Relaxed structures from a DFT study of an N vacancy near the interface of Al2O3 on Al0.25Ga0.75N(0001)

They can include metastable forms and reference structures, such as a clean host or a free molecule. Learned potentials proposed many of the starting structures, and made any amorphous part.

A periodic cell (Al71Ga56H4N74O79, charge +2, net moment 1 μB), relaxed in r2SCAN:
284
Lattice="11.4785 0 0 -0.4415 11.47 0 -0.3357 -0.4538 23.5157" pbc="T T T"
N 3.492 0.893 0.019
N 5.577 3.185 0.029
N 8.728 2.406 0.149
N 2.524 4.004 0.122
N 7.846 5.5 0.064
N 0.799 10.093 0.062
N 0.358 1.686 0.199
N 10.955 4.796 0.15
N 4.714 6.298 0.194
N 6.923 8.6 0.184
N 6.54 0.17 0.315
N 1.738 7.083 0.28
N 10.047 7.846 0.325
N 3.949 9.337 0.258
N 9.118 10.928 0.321
Al 5.179 1.461 0.724
Ga 2.181 2.183 0.728
Ga 7.355 3.723 0.686
Ga 10.479 3.001 0.764
Ga 4.32 4.474 0.759
Ga 1.229 5.262 0.825
Ga 9.572 6.009 0.824
Ga 6.54 6.772 0.778
Al 3.489 7.578 0.845
Ga 2.564 10.627 0.761
Ga 10.958 11.342 0.804
Al 8.291 0.724 0.876
Ga 0.359 8.354 0.855
Ga 8.672 9.098 0.896
Al 5.67 9.841 0.858
N 5.185 1.395 2.671
N 2.16 2.17 2.703
N 10.526 2.968 2.713
N 7.412 3.729 2.679
N 4.32 4.495 2.718
N 6.53 6.795 2.734
N 3.404 7.557 2.733
N 5.67 9.886 2.743
N 2.559 10.668 2.721
N 10.96 11.37 2.747
N 8.258 0.683 2.754
N 1.247 5.306 2.772
N 9.621 6.014 2.773
N 0.403 8.305 2.797
N 8.736 9.089 2.814
Al 6.524 0.175 3.318
Al 3.453 0.931 3.322
Ga 8.746 2.475 3.348
Ga 5.651 3.206 3.295
Ga 2.557 3.977 3.339
Ga 4.76 6.286 3.349
Ga 3.878 9.36 3.334
Ga 0.373 1.693 3.353
Ga 10.959 4.744 3.387
Ga 7.841 5.503 3.357
Al 1.692 7.046 3.383
Ga 10.081 7.807 3.386
Ga 6.965 8.574 3.398
Ga 0.815 10.113 3.392
Ga 9.179 10.887 3.386
N 6.562 0.154 5.217
N 3.431 0.893 5.249
N 0.33 1.712 5.318
N 8.807 2.473 5.311
N 5.671 3.235 5.255
N 2.56 3.976 5.297
N 7.833 5.54 5.314
N 4.81 6.313 5.315
N 1.681 7.032 5.287
N 10.057 7.832 5.341
N 3.855 9.377 5.289
N 0.844 10.121 5.343
N 9.203 10.826 5.343
N 10.945 4.697 5.354
N 7.012 8.547 5.354
Ga 5.231 1.435 5.801
Ga 8.325 0.672 5.898
Ga 2.113 2.192 5.915
Ga 7.445 3.731 5.902
Ga 4.333 4.507 5.877
Ga 9.626 6.021 5.922
Al 6.549 6.795 5.907
Ga 3.445 7.578 5.919
Ga 0.365 8.326 5.944
Al 8.756 9.077 5.927
Ga 5.65 9.844 5.883
Al 2.571 10.619 5.896
Ga -0.064 -0.091 5.966
Al 10.526 2.948 5.954
Ga 1.239 5.251 5.953
N 5.294 1.461 7.742
N 4.282 4.487 7.835
N 6.553 6.783 7.804
N 8.776 9.085 7.831
N 5.601 9.836 7.839
N 2.596 10.604 7.811
N -0.02 -0.063 7.939
N 8.351 0.692 7.863
N 2.093 2.212 7.916
N 10.53 2.885 7.879
N 7.481 3.695 7.871
N 1.275 5.212 7.943
N 9.642 6.004 7.873
N 3.45 7.622 7.886
N 0.374 8.32 7.904
Ga 3.498 0.937 8.323
Ga 6.586 0.133 8.387
Ga 5.672 3.262 8.374
Ga 4.773 6.294 8.41
Ga 6.987 8.591 8.427
Al 8.777 2.432 8.467
Al 2.587 3.95 8.487
Ga 10.927 4.705 8.503
Ga 7.871 5.511 8.472
Ga 1.694 7.045 8.508
Ga 10.082 7.784 8.509
Al 3.87 9.38 8.479
Ga 9.234 10.865 8.5
Al 0.37 1.672 8.558
Ga 0.846 10.096 8.558
N 4.769 6.251 10.344
N 6.476 0.137 10.355
Ga 5.036 1.375 10.442
N 8.765 2.44 10.374
N 5.569 3.211 10.377
N 2.644 3.943 10.419
N 7.811 5.483 10.434
N 6.947 8.659 10.369
N 3.838 9.434 10.397
N 0.332 1.667 10.533
N 10.879 4.668 10.479
N 1.699 7.02 10.494
N 10.069 7.734 10.466
N 0.876 10.047 10.543
N 9.219 10.866 10.456
Ga 7.374 3.664 10.937
Ga 1.223 5.2 10.896
Ga 6.517 6.832 10.943
Al 4.367 4.532 10.969
Ga 3.499 7.586 10.966
Ga 8.754 9.084 11.004
Al 5.61 9.872 10.959
Ga 8.261 0.649 11.052
Al 10.454 2.913 11.058
Ga -0.063 -0.201 11.207
O 3.349 0.875 11.198
Ga 2.039 2.274 11.222
Ga 9.549 5.974 11.171
Ga 0.339 8.239 11.165
Al 2.532 10.528 11.296
H 8.187 0.63 12.584
O 1.073 5.043 12.73
O 6.626 7.257 12.724
O 5.385 9.863 12.708
O 7.222 3.364 12.808
O 4.672 4.703 12.761
O 3.89 7.479 12.777
O 9.07 8.928 12.831
O 10.355 2.993 12.897
O 9.058 6.053 13.035
O -0.247 10.718 13.007
O 1.831 2.535 13.065
O 0.216 7.874 13.082
O 2.576 10.614 13.097
Al 8.184 7.598 13.554
Al 0.423 3.646 13.714
Al 5.375 8.239 13.682
Al 8.714 2.865 13.764
Al 5.72 3.667 13.827
Al 3.928 6.047 13.797
Al 0.787 6.384 13.837
Al 4.225 10.653 13.813
Al 10.562 9.196 13.972
Al 1.109 11.142 14.248
O 5.4 0.575 14.633
O 8.594 1.288 14.6
Al 2.671 2.48 14.646
O -0.323 5.196 14.703
O 2.373 6.173 14.666
O 6.974 8.502 14.731
Al 9.326 5.674 14.83
O 4.13 3.565 14.883
O 5.102 6.689 14.907
O 4.384 9.294 14.901
O 0.344 0.818 15.039
O 9.634 7.559 15.002
O 8.998 3.933 15.091
O 9.412 10.195 15.112
Al 10.081 0.453 15.243
O 2.912 0.789 15.153
O 6.641 2.988 15.178
O 0.672 9.65 15.163
Al 6.94 1.1 15.385
O 1.211 3.222 15.368
O 7.512 5.838 15.52
Al 7.937 9.55 15.824
Al 6.492 7.216 16.023
Al 4.396 0.801 16.333
Al 7.498 4.17 16.262
O 7.137 11.008 16.333
Al 2.365 6.425 16.433
Al -0.188 4.923 16.516
Al 0.507 1.891 16.578
Al 4.045 9.06 16.58
Al 4.371 3.936 16.668
O 2.522 8.165 16.699
O 10.236 1.313 16.755
O 9.702 5.74 16.846
O 0.714 6.332 16.85
Al 0.953 9.114 16.807
Al 9.615 7.531 16.932
O 6.054 1.33 16.977
O 7.948 8.182 16.967
O 3.751 2.345 17.135
O 5.292 7.926 17.221
O 5.938 4.487 17.304
O 3.239 5.172 17.3
O 10.759 8.829 17.336
O 3.916 10.7 17.267
O -0.168 3.43 17.444
O 8.484 3.755 17.714
Al 7.084 0.293 17.887
Al 9.531 2.389 17.939
O 1.444 1.321 18.005
O 1.546 9.818 18.38
O 8.42 1.105 18.604
Al 9.054 5.301 18.624
Al 3.277 2.272 18.858
O 9.692 7.15 18.89
Al 5.054 7.599 18.957
Al 10.242 9.229 19.025
Al 1.491 -0.073 19.121
O 5.857 10.719 19.066
O 2.085 3.615 19.197
Al 5.877 4.585 19.154
O 3.726 8.752 19.233
O 8.639 10.05 19.186
Al 4.046 10.591 19.213
O -0.666 10.944 19.218
Al 0.262 3.372 19.309
Al 2.899 5.249 19.275
O 4.619 5.943 19.336
O 1.671 6.586 19.349
O 10.503 2.099 19.422
O 10.689 4.885 19.374
Al 9.795 0.405 19.541
O 3.373 0.549 19.451
O 4.776 3.202 19.532
Al 1.934 8.387 19.54
O 7.526 5.159 19.616
Al -0.191 6.597 19.706
Al 7.072 9.638 19.727
O 6.489 8.032 19.799
O 0.108 8.438 19.968
O 1.572 -0.334 21.027
O 6.714 2.023 21.207
O 0.517 3.529 21.199
O 3.015 5.05 21.182
O 3.962 10.545 21.179
O 9.272 0.545 21.271
O 3.381 2.214 21.414
O 5.779 4.689 21.393
O 10.782 6.259 21.445
O 2.044 8.598 21.351
Al 5.217 2.852 21.45
O 8.945 3.782 21.468
Al 7.59 5.062 21.547
O 7.207 9.704 21.495
Al 3.164 0.386 21.565
O 8.004 6.861 21.613
O 4.811 7.577 21.588
O 9.996 9.201 21.599
Al 0.464 9.527 21.639
Al 8.329 2.053 21.772
Al 2.211 3.562 21.761
Al 10.592 4.454 21.785
Al 4.451 5.83 21.844
Al 6.615 8.011 21.756
Al 3.663 8.939 21.914
Al 9.617 7.462 22.016
Al 8.731 10.411 22.019
H 0.016 1.209 22.693
H 6.237 -0.306 22.805
H 1.371 6.646 22.774

A periodic cell (Al71Ga56H4N74O79, charge -2, net moment 1 μB), relaxed in r2SCAN:
284
Lattice="11.4785 0 0 -0.4415 11.47 0 -0.3357 -0.4538 23.5157" pbc="T T T"
N 3.498 0.89 0.006
N 5.578 3.181 0.015
N 7.845 5.501 0.047
N 0.796 10.097 0.048
N 8.724 2.401 0.136
N 2.524 4.001 0.114
N 10.953 4.801 0.114
N 0.36 1.686 0.184
N 4.714 6.297 0.173
N 6.921 8.601 0.167
N 3.95 9.34 0.241
N 6.539 0.17 0.303
N 1.742 7.085 0.26
N 10.043 7.848 0.311
N 9.111 10.926 0.317
Al 5.179 1.461 0.723
Ga 2.183 2.179 0.729
Ga 10.481 3.006 0.747
Ga 7.354 3.724 0.684
Ga 4.322 4.472 0.755
Ga 1.226 5.261 0.81
Ga 9.573 6.006 0.81
Ga 6.54 6.77 0.77
Al 3.493 7.578 0.832
Ga 0.36 8.354 0.843
Ga 2.563 10.628 0.76
Ga 10.956 11.345 0.803
Al 8.287 0.725 0.877
Ga 8.669 9.095 0.897
Al 5.67 9.841 0.852
N 8.255 0.68 2.749
N 5.188 1.387 2.66
N 2.173 2.161 2.695
N 10.533 2.963 2.695
N 7.414 3.724 2.672
N 4.329 4.487 2.708
N 6.535 6.797 2.722
N 3.413 7.554 2.716
N 5.677 9.887 2.731
N 2.568 10.664 2.715
N 10.962 11.368 2.741
N 1.256 5.301 2.754
N 9.625 6.012 2.756
N 0.411 8.3 2.781
N 8.738 9.088 2.809
Al 6.523 0.173 3.334
Al 3.463 0.924 3.338
Ga 5.655 3.192 3.311
Ga 2.566 3.968 3.347
Ga 3.889 9.355 3.345
Ga 0.387 1.692 3.357
Ga 8.754 2.47 3.353
Ga 10.966 4.741 3.378
Ga 7.846 5.5 3.355
Ga 4.767 6.277 3.351
Al 1.702 7.041 3.375
Ga 10.087 7.804 3.382
Ga 6.967 8.575 3.409
Ga 0.823 10.109 3.393
Ga 9.181 10.887 3.396
N 6.564 0.151 5.224
N 3.446 0.874 5.25
N 0.356 1.709 5.311
N 8.821 2.46 5.305
N 5.68 3.203 5.259
N 2.576 3.956 5.294
N 10.959 4.694 5.331
N 7.842 5.535 5.304
N 4.826 6.297 5.303
N 1.698 7.023 5.269
N 10.068 7.829 5.329
N 3.879 9.364 5.29
N 0.858 10.112 5.333
N 9.21 10.822 5.343
N 7.02 8.548 5.357
Ga 8.32 0.661 5.929
Ga 5.232 1.411 5.88
Al 10.547 2.943 5.944
Ga 7.45 3.72 5.91
Ga 4.35 4.486 5.897
Ga 9.64 6.015 5.916
Al 6.559 6.791 5.911
Ga 3.464 7.562 5.927
Ga 0.382 8.315 5.943
Al 8.768 9.072 5.935
Ga 5.663 9.854 5.937
Al 2.59 10.601 5.916
Ga -0.049 -0.091 5.969
Ga 2.143 2.171 5.965
Ga 1.259 5.238 5.955
N 5.257 1.419 7.807
N 10.563 2.887 7.84
N 4.308 4.46 7.829
N 6.57 6.783 7.793
N 8.798 9.078 7.827
N 2.621 10.551 7.801
N 0.002 -0.06 7.921
N 8.341 0.682 7.877
N 7.493 3.683 7.854
N 1.297 5.202 7.919
N 9.665 6.004 7.854
N 3.481 7.589 7.874
N 0.394 8.303 7.89
N 5.626 9.852 7.887
N 2.143 2.181 7.952
Ga 3.518 0.865 8.441
Al 8.811 2.427 8.436
Ga 5.674 3.197 8.434
Ga 4.798 6.257 8.431
Ga 7.008 8.589 8.448
Al 2.614 3.94 8.53
Ga 10.953 4.701 8.493
Ga 7.889 5.507 8.452
Ga 1.725 7.032 8.517
Ga 10.107 7.779 8.513
Al 3.901 9.336 8.517
Ga 0.868 10.087 8.539
Ga 9.254 10.869 8.499
Ga 6.561 0.174 8.559
Al 0.399 1.679 8.591
O 3.927 0.448 10.216
N 8.825 2.454 10.305
N 5.652 3.228 10.346
N 4.83 6.212 10.348
N 2.67 4.023 10.407
N 7.88 5.517 10.399
N 7.006 8.63 10.383
N 3.915 9.287 10.421
N 9.307 10.844 10.438
N 6.617 0.133 10.504
N 0.305 1.697 10.495
N 10.908 4.689 10.454
N 1.72 7.038 10.485
N 10.124 7.749 10.47
N 0.938 10.071 10.51
Ga 7.454 3.688 10.832
Ga 1.265 5.201 10.877
Ga 8.392 0.661 11.039
Al 10.497 2.926 11.012
Al 4.403 4.487 10.965
Ga 6.553 6.807 10.954
Ga 3.539 7.491 11.025
Ga 8.802 9.091 10.988
Al 5.666 9.846 10.979
Ga 0.4 8.286 11.138
Al 2.66 10.591 11.122
Ga 0.032 -0.122 11.153
Ga 9.598 5.987 11.164
Ga 5.266 1.489 11.324
Ga 2.257 2.139 11.399
H 8.604 0.802 12.566
O 7.454 3.404 12.693
O 4.752 4.542 12.747
O 0.998 5.202 12.7
O 6.63 7.217 12.744
O 5.398 9.731 12.724
O 3.874 7.205 12.834
O 9.063 8.967 12.837
O 10.371 3.059 12.857
O 9.078 6.097 13.027
O -0.23 10.807 12.991
O 2.655 10.761 12.961
O 0.227 8.004 13.102
O 1.692 2.768 13.216
Al 5.787 3.153 13.324
Al 8.18 7.619 13.55
Al 8.789 2.826 13.691
Al 0.337 3.813 13.674
Al 5.283 8.076 13.686
Al 0.791 6.503 13.83
Al 4.245 10.588 13.756
Al 10.574 9.309 13.897
Al 3.942 5.721 13.951
Al 1.573 -0.163 14.179
O 8.568 1.306 14.652
Al 2.532 2.7 14.743
O -0.361 5.288 14.681
O 2.304 6.239 14.734
O 5.371 0.399 14.757
Al 9.289 5.671 14.829
O 6.945 8.482 14.752
O 4.258 9.204 14.847
O 0.287 0.903 15.044
O 6.455 2.928 15.012
O 8.949 3.906 15.045
O 3.772 3.989 14.96
O 5.08 6.637 14.969
O 9.592 7.555 15.021
O 2.857 0.975 15.137
O 9.416 10.2 15.11
O 0.755 9.827 15.17
Al 10.047 0.458 15.27
Al 6.894 1.089 15.371
O 1.016 3.37 15.536
O 7.516 5.829 15.548
Al 7.936 9.522 15.822
Al 6.476 7.194 16.021
Al 7.396 4.115 16.132
Al 4.365 0.824 16.287
O 7.147 10.99 16.348
Al -0.143 4.794 16.445
Al 2.283 6.435 16.484
Al 3.997 9.045 16.539
Al 0.423 1.891 16.612
Al 4.304 4.052 16.643
O 10.197 1.224 16.835
O 9.717 5.689 16.836
O 2.447 8.178 16.759
Al 0.961 9.242 16.795
Al 9.63 7.495 16.906
O 6.046 1.349 16.98
O 0.685 6.183 17.005
O 7.959 8.176 16.991
O 3.752 2.412 17.091
O 5.269 7.952 17.218
O 3.869 10.701 17.232
O 5.901 4.491 17.264
O 10.787 8.821 17.299
O 3.229 5.262 17.399
O -0.324 3.382 17.521
O 8.395 3.709 17.641
Al 7.065 0.291 17.872
O 1.42 1.35 18.014
Al 9.484 2.382 17.957
O 1.546 9.874 18.402
Al 9.034 5.254 18.544
O 8.371 1.099 18.644
Al 3.264 2.301 18.812
O 9.702 7.152 18.854
Al 5.036 7.604 18.945
Al 10.233 9.216 18.983
O 5.828 10.706 19.04
Al 1.47 -0.038 19.139
Al 5.873 4.577 19.107
O 2.054 3.625 19.181
O 3.706 8.753 19.233
O 8.63 10.04 19.171
Al 4.008 10.597 19.169
O -0.681 10.94 19.206
Al 0.22 3.352 19.325
Al 2.885 5.263 19.281
O 3.367 0.581 19.423
O 10.625 4.859 19.439
O 4.635 5.949 19.375
O 1.666 6.598 19.407
Al 9.767 0.387 19.536
O 10.454 2.079 19.47
O 4.764 3.211 19.519
Al 1.914 8.4 19.529
O 7.522 5.143 19.583
Al -0.203 6.587 19.669
Al 7.056 9.636 19.703
O 6.475 8.032 19.788
O 0.095 8.45 19.944
O 1.558 -0.303 21.024
O 6.703 2.012 21.194
O 0.513 3.518 21.198
O 3.014 5.038 21.178
O 3.944 10.557 21.152
O 9.249 0.526 21.269
O 2.029 8.629 21.339
O 3.381 2.218 21.412
Al 5.214 2.853 21.443
O 5.783 4.68 21.393
O 10.79 6.282 21.431
O 8.926 3.776 21.461
Al 7.585 5.059 21.527
O 7.196 9.704 21.474
Al 3.163 0.398 21.564
O 8 6.861 21.589
O 4.8 7.586 21.579
O 9.986 9.205 21.593
Al 0.448 9.541 21.628
Al 10.578 4.468 21.735
Al 6.607 8.01 21.744
Al 8.319 2.045 21.762
Al 2.206 3.556 21.76
Al 4.455 5.829 21.819
Al 3.654 8.952 21.898
Al 9.614 7.464 22.005
Al 8.718 10.402 22.02
H 0.024 1.206 22.677
H 6.237 -0.301 22.793
H 1.37 6.646 22.755

A periodic cell (Al71Ga56H4N74O79, charge +3), relaxed in HSE06:
284
Lattice="11.4785 0 0 -0.4415 11.47 0 -0.3357 -0.4538 23.5157" pbc="T T T"
N 3.484 0.892 0.031
N 5.569 3.181 0.048
N 2.518 4 0.126
N 7.835 5.494 0.076
N 0.796 10.094 0.075
N 0.352 1.684 0.218
N 8.717 2.403 0.167
N 10.949 4.791 0.16
N 4.706 6.292 0.209
N 6.913 8.601 0.196
N 6.528 0.168 0.337
N 1.73 7.08 0.29
N 10.039 7.843 0.328
N 3.94 9.336 0.268
N 9.11 10.93 0.328
Al 5.167 1.459 0.739
Ga 2.176 2.18 0.736
Ga 7.341 3.718 0.697
Ga 10.47 2.997 0.772
Ga 4.312 4.467 0.769
Ga 1.225 5.258 0.827
Ga 9.563 6.006 0.822
Ga 6.532 6.77 0.781
Ga 2.559 10.627 0.77
Ga 10.95 11.339 0.811
Al 8.277 0.719 0.89
Al 3.481 7.576 0.851
Ga 0.352 8.351 0.855
Ga 8.664 9.098 0.894
Al 5.66 9.839 0.873
N 5.167 1.389 2.697
N 2.15 2.163 2.723
N 10.511 2.962 2.724
N 7.391 3.718 2.702
N 4.312 4.482 2.739
N 6.52 6.789 2.74
N 3.395 7.551 2.741
N 2.548 10.665 2.74
N 8.238 0.675 2.776
N 1.237 5.295 2.777
N 9.607 6.005 2.776
N 0.391 8.298 2.8
N 8.725 9.082 2.816
N 5.658 9.884 2.765
N 10.945 11.364 2.758
Al 6.502 0.174 3.342
Al 3.44 0.924 3.342
Ga 5.635 3.188 3.324
Ga 2.546 3.972 3.344
Ga 4.751 6.278 3.346
Ga 3.865 9.353 3.336
Ga 0.357 1.687 3.353
Ga 8.732 2.469 3.352
Ga 10.945 4.739 3.384
Ga 7.828 5.495 3.356
Al 1.679 7.038 3.377
Ga 10.067 7.798 3.379
Ga 6.957 8.565 3.395
Ga 0.801 10.104 3.391
Ga 9.164 10.877 3.385
N 6.526 0.162 5.268
N 3.411 0.884 5.298
N 0.31 1.705 5.324
N 8.788 2.463 5.321
N 5.647 3.198 5.313
N 2.544 3.968 5.31
N 7.817 5.524 5.319
N 4.798 6.298 5.317
N 1.667 7.021 5.284
N 10.04 7.818 5.338
N 3.842 9.362 5.298
N 0.824 10.108 5.346
N 9.183 10.819 5.347
N 10.929 4.689 5.355
N 7 8.536 5.355
Ga 8.314 0.666 5.899
Ga 5.192 1.416 5.882
Ga 2.08 2.195 5.91
Al 10.505 2.944 5.949
Ga 7.431 3.72 5.908
Ga 4.316 4.501 5.879
Ga 1.219 5.245 5.945
Ga 9.609 6.011 5.917
Al 6.538 6.782 5.902
Ga 3.431 7.559 5.906
Ga 0.347 8.309 5.929
Al 8.744 9.065 5.92
Ga 5.638 9.825 5.877
Al 2.549 10.591 5.892
Ga -0.083 -0.101 5.955
N 4.267 4.483 7.841
N 6.545 6.767 7.801
N 8.77 9.074 7.826
N 5.597 9.815 7.834
N 2.571 10.569 7.822
N -0.035 -0.072 7.929
N 8.325 0.684 7.87
N 2.057 2.215 7.937
N 10.504 2.88 7.878
N 7.452 3.675 7.885
N 1.256 5.206 7.938
N 9.627 5.988 7.871
N 3.438 7.599 7.875
N 0.358 8.294 7.89
N 5.177 1.419 7.963
Ga 3.357 0.89 8.29
Ga 6.584 0.089 8.392
Ga 5.647 3.279 8.387
Ga 4.767 6.289 8.408
Ga 6.988 8.569 8.416
Al 0.327 1.665 8.548
Al 8.76 2.423 8.47
Al 2.571 3.963 8.477
Ga 10.914 4.697 8.501
Ga 7.861 5.5 8.47
Ga 1.684 7.033 8.501
Ga 10.072 7.767 8.501
Al 3.873 9.345 8.451
Ga 0.806 10.06 8.537
Ga 9.222 10.851 8.49
N 4.781 6.248 10.341
N 6.523 0.101 10.369
N 8.769 2.435 10.377
N 5.583 3.235 10.405
N 2.657 3.954 10.404
N 7.821 5.487 10.433
N 6.967 8.646 10.356
N 3.87 9.41 10.358
N 9.241 10.852 10.446
O 3.396 0.862 10.518
Ga 5.237 1.416 10.478
N 0.333 1.655 10.519
N 10.884 4.665 10.479
N 1.708 7.013 10.486
N 10.084 7.728 10.457
N 0.885 10.032 10.511
Ga 1.224 5.201 10.898
Ga 7.408 3.686 10.954
Al 4.367 4.55 10.989
Ga 6.527 6.831 10.951
Ga 3.506 7.576 10.956
Ga 8.77 9.071 11
Al 5.63 9.835 10.952
Ga 8.317 0.635 11.061
Ga 2.039 2.285 11.135
Al 10.461 2.913 11.059
Al 2.57 10.539 11.144
Ga 9.558 5.98 11.174
Ga 0.351 8.228 11.166
Ga -0.484 11.252 11.194
H 8.218 0.629 12.593
O 1.101 5.013 12.732
O 6.641 7.282 12.72
O 5.4 9.875 12.689
O 7.236 3.362 12.806
O 4.694 4.722 12.774
O 3.905 7.499 12.76
O 9.096 8.928 12.821
O 10.379 2.983 12.894
O 2.656 10.837 12.91
O 1.925 2.465 12.988
O 9.067 6.064 13.03
O -0.206 10.703 12.983
O 0.238 7.851 13.075
Al 8.198 7.612 13.559
Al 0.453 3.622 13.705
Al 5.385 8.27 13.679
Al 8.727 2.874 13.774
Al 5.743 3.674 13.841
Al 3.954 6.081 13.792
Al 0.806 6.362 13.844
Al 4.242 10.705 13.769
Al 10.589 9.193 13.966
Al 1.118 11.168 14.222
O 5.436 0.605 14.599
O 8.618 1.294 14.589
Al 2.725 2.445 14.601
O -0.302 5.181 14.703
O 2.4 6.174 14.652
O 6.985 8.534 14.72
Al 9.338 5.688 14.827
O 4.167 3.535 14.874
O 5.114 6.745 14.897
O 4.352 9.342 14.86
O 0.362 0.82 15.024
O 9.642 7.571 14.99
O 2.951 0.753 15.119
O 9.005 3.956 15.082
O 0.716 9.658 15.131
O 9.441 10.208 15.094
Al 10.102 0.465 15.242
O 6.68 2.996 15.173
O 1.266 3.178 15.297
Al 6.966 1.109 15.378
O 7.512 5.857 15.514
Al 7.967 9.566 15.807
Al 6.51 7.249 16.015
Al 4.422 0.796 16.326
Al 7.511 4.191 16.26
O 7.171 11.022 16.319
Al 2.383 6.436 16.42
Al -0.19 4.973 16.529
Al 0.54 1.913 16.565
Al 4.057 9.079 16.551
O 10.267 1.358 16.73
Al 4.374 3.926 16.669
O 2.546 8.175 16.678
O 9.7 5.759 16.831
O 0.717 6.395 16.791
Al 0.968 9.104 16.786
Al 9.622 7.546 16.932
O 7.961 8.203 16.949
O 6.074 1.323 16.96
O 3.762 2.331 17.123
O 5.304 7.955 17.209
O 5.942 4.48 17.297
O 3.234 5.165 17.282
O 10.764 8.849 17.318
O 3.936 10.705 17.263
O -0.093 3.465 17.414
O 8.507 3.77 17.703
Al 7.099 0.286 17.876
Al 9.533 2.391 17.929
O 1.468 1.33 17.998
O 1.542 9.812 18.366
O 8.439 1.101 18.583
Al 9.056 5.31 18.626
Al 3.268 2.266 18.843
O 9.696 7.154 18.872
Al 5.052 7.613 18.946
Al 10.262 9.256 19.01
Al 1.506 -0.073 19.111
Al 5.873 4.589 19.149
O 5.871 10.723 19.063
O 2.097 3.618 19.206
O 3.724 8.759 19.239
O 8.654 10.056 19.208
Al 4.057 10.592 19.216
O -0.656 10.966 19.208
Al 0.273 3.391 19.294
O 10.7 4.9 19.341
Al 2.904 5.253 19.278
O 4.619 5.952 19.315
O 1.666 6.591 19.334
O 3.377 0.545 19.449
O 10.513 2.119 19.397
Al 9.805 0.421 19.546
O 4.77 3.209 19.526
Al 1.932 8.393 19.539
O 7.526 5.153 19.616
Al -0.196 6.606 19.705
Al 7.082 9.643 19.737
O 6.477 8.046 19.806
O 0.102 8.445 19.967
O 1.576 -0.338 21.025
O 6.71 2.041 21.221
O 0.516 3.548 21.193
O 3.018 5.055 21.183
O 3.961 10.545 21.186
O 9.273 0.557 21.274
O 3.384 2.212 21.421
Al 5.209 2.858 21.447
O 5.772 4.694 21.396
O 10.761 6.255 21.436
O 2.038 8.596 21.352
O 8.944 3.784 21.48
O 7.213 9.704 21.503
Al 3.164 0.383 21.569
Al 7.583 5.059 21.551
O 7.992 6.86 21.622
O 4.805 7.575 21.602
O 10.002 9.205 21.619
Al 0.465 9.531 21.645
Al 8.32 2.058 21.789
Al 2.212 3.564 21.755
Al 10.588 4.453 21.796
Al 6.606 8.014 21.762
Al 4.447 5.831 21.858
Al 3.656 8.939 21.917
Al 9.607 7.464 22.018
Al 8.734 10.417 22.021
H 0.011 1.209 22.714
H 6.223 -0.31 22.829
H 1.371 6.645 22.787
